Relaxed structures from a DFT study of the aqueous cleavage of the Si-O bond of Si(OH)3-OSi(OH)F2 (a cluster model of SiO2) by water (helped by H3PO4); 3 further explicit waters

They can include metastable forms and fragments. Learned potentials proposed many of the starting structures.

The reactants' complex (2 F, 15 H, 13 O, 1 P and 2 Si atoms, singlet), relaxed in B3LYP-D4 in a continuum of water:
33
pbc="F F F"
O 2.969 -0.549 0.418
Si 3.044 0.868 -0.33
F 3.135 2.053 0.741
F 4.432 0.948 -1.113
O 1.851 1.171 -1.34
Si 0.37 1.304 -2.016
O 0.356 2.57 -3.044
O -0.018 0.03 -2.926
O -0.636 1.504 -0.735
O -3.281 1.236 -1.007
O -1.626 -1.503 1.94
P -0.172 -0.949 1.82
O -0.216 0.617 1.676
O 0.618 -1.577 0.709
O 0.406 -1.208 3.244
O -0.737 -2.144 -1.624
O 2.961 -0.802 3.286
O -3.047 -1.38 -0.217
H 2.069 -1.011 0.484
H 0.635 3.44 -2.723
H 3.205 0.028 3.724
H -1.622 1.461 -0.877
H -3.801 1.834 -0.445
H -3.624 1.367 -1.906
H -2.205 -1.451 1.1
H -0.375 0.966 0.742
H -0.18 -2.049 -0.817
H -1.64 -1.972 -1.281
H -0.3 -0.82 -2.466
H 3.157 -0.659 2.336
H 1.413 -1.04 3.32
H -3.236 -0.449 -0.493
H -3.903 -1.835 -0.18

The products' complex (2 F, 15 H, 13 O, 1 P and 2 Si atoms, singlet), relaxed in B3LYP-D4 in a continuum of water:
33
pbc="F F F"
O 3.342 0.379 0.638
Si 2.751 1.036 -0.695
F 3.672 2.237 -1.217
F 2.892 -0.056 -1.858
O 1.242 1.591 -0.632
Si -1.066 -0.484 -2.52
O -2.411 -0.404 -1.614
O -0.368 0.963 -2.788
O -1.518 -1.136 -3.945
O -2.68 1.637 -0.002
O -1.7 -1.106 2.251
P -0.314 -0.529 1.845
O 0.416 -1.56 0.909
O -0.378 0.834 1.221
O 0.474 -0.556 3.193
O 2.598 0.997 3.135
O -3.085 -2.136 0.388
O -0.025 -1.476 -1.692
H 3.076 0.658 1.555
H 3.283 0.795 3.794
H 0.205 1.318 -2.071
H -0.858 -1.266 -4.642
H -1.856 1.459 0.513
H 1.29 0.033 3.217
H -2.263 -1.538 1.495
H -2.559 0.418 -1.05
H 0.619 1.303 0.115
H 2.37 1.932 3.273
H -2.541 2.499 -0.423
H -2.793 -3.041 0.196
H -2.859 -1.607 -0.416
H 0.83 -1.69 -2.099
H 0.214 -1.503 -0.074

An intermediate (2 F, 15 H, 13 O, 1 P and 2 Si atoms, singlet), relaxed in B3LYP-D4 in a continuum of water:
33
pbc="F F F"
O 2.16 2.397 0.518
Si 2.526 2.098 -1.015
F 4.045 1.584 -1.124
F 2.577 3.523 -1.751
O 1.615 1.081 -1.825
Si 0.014 0.504 -1.935
O -0.642 1.758 -1.081
O 0.373 -0.931 -1.172
O -0.094 0.459 -3.584
O -2.997 -0.487 0.341
O 0.426 -1.897 2.323
P 1.491 -0.804 1.992
O 2.17 -1.149 0.624
O 2.615 -0.972 3.082
O 0.967 0.593 2.046
O -1.22 -2.478 0.422
O -1.74 1.132 2.067
O -1.937 -0.17 -2.071
H 1.705 1.721 1.095
H -1.602 1.81 -0.991
H -0.322 -1.532 -0.822
H 0.721 0.725 -4.035
H -2.581 0.153 0.986
H -3.952 -0.477 0.505
H -0.238 -2.149 1.587
H 1.523 -1.073 -0.168
H 3.024 -1.853 3.148
H -1.531 -3.393 0.34
H -2.022 -1.896 0.463
H -1.812 2.065 1.815
H -0.772 0.94 2.051
H -2.077 -0.955 -2.625
H -2.414 -0.328 -1.205

An intermediate (2 F, 15 H, 13 O, 1 P and 2 Si atoms, singlet), relaxed in B3LYP-D4 in a continuum of water:
33
pbc="F F F"
O 3.254 1.718 0.342
Si 2.993 1.551 -1.247
F 3.895 0.336 -1.799
F 3.67 2.843 -1.915
O 1.501 1.399 -1.718
Si 0.006 0.45 -1.915
O -0.858 1.753 -1.232
O 0.605 -0.698 -0.806
O 0.314 0.257 -3.551
O -3.057 -0.977 -0.08
O 0.006 -1.651 2.754
P 0.539 -0.184 2.666
O 1.516 -0.099 1.445
O 1.441 0.014 3.944
O -0.519 0.863 2.683
O -0.986 -2.572 0.571
O -2.261 1.273 0.863
O -1.529 -0.38 -2.106
H 2.698 1.17 0.939
H -0.271 2.492 -1.009
H 0.001 -1.437 -0.584
H 1.165 0.624 -3.832
H -2.691 0.379 0.616
H -3.985 -1.149 -0.301
H -0.405 -2.048 1.903
H 1.131 -0.354 0.501
H 2.17 -0.622 4.056
H -1.088 -3.534 0.492
H -1.877 -2.174 0.408
H -1.574 1.095 1.604
H -1.724 1.523 0.025
H -1.51 -1.08 -2.773
H -2.569 -0.779 -0.943
